Relaxed structures: Cu9Ga4 with Al on 3 of 16 Ga sites

The cell and atoms relaxed within their starting symmetry. The learned potential PET-MAD chose the sites of any additives.

The crystal (Al3Cu36Ga13), relaxed in r2SCAN:
{"group": "R3m", "cell": {"a": 12.205, "c": 15.033}, "sites": [["Al", "9b", 0.1759, 0.0879, 0.2834], ["Cu", "3a", 0, 0, 0.1659], ["Cu", "3a", 0, 0, 0.401], ["Cu", "3a", 0, 0, 0.6746], ["Cu", "9b", 0.071, 0.142, 0.537], ["Cu", "9b", 0.0946, 0.5473, 0.5488], ["Cu", "9b", 0.099, 0.5495, 0.0476], ["Cu", "9b", 0.1027, 0.5513, 0.8671], ["Cu", "9b", 0.1929, 0.0965, 0.7787], ["Cu", "9b", 0.2144, 0.4288, 0.2854], ["Cu", "9b", 0.2152, 0.4304, 0.7852], ["Cu", "9b", 0.2175, 0.435, 0.1089], ["Cu", "9b", 0.2194, 0.4387, 0.6096], ["Cu", "18c", 0.005, 0.3598, 0.6757], ["Ga", "3a", 0, 0, 0.8763], ["Ga", "9b", 0.0825, 0.165, 0.0398], ["Ga", "9b", 0.1039, 0.552, 0.3625], ["Ga", "18c", 0.0122, 0.3669, 0.1776]]}
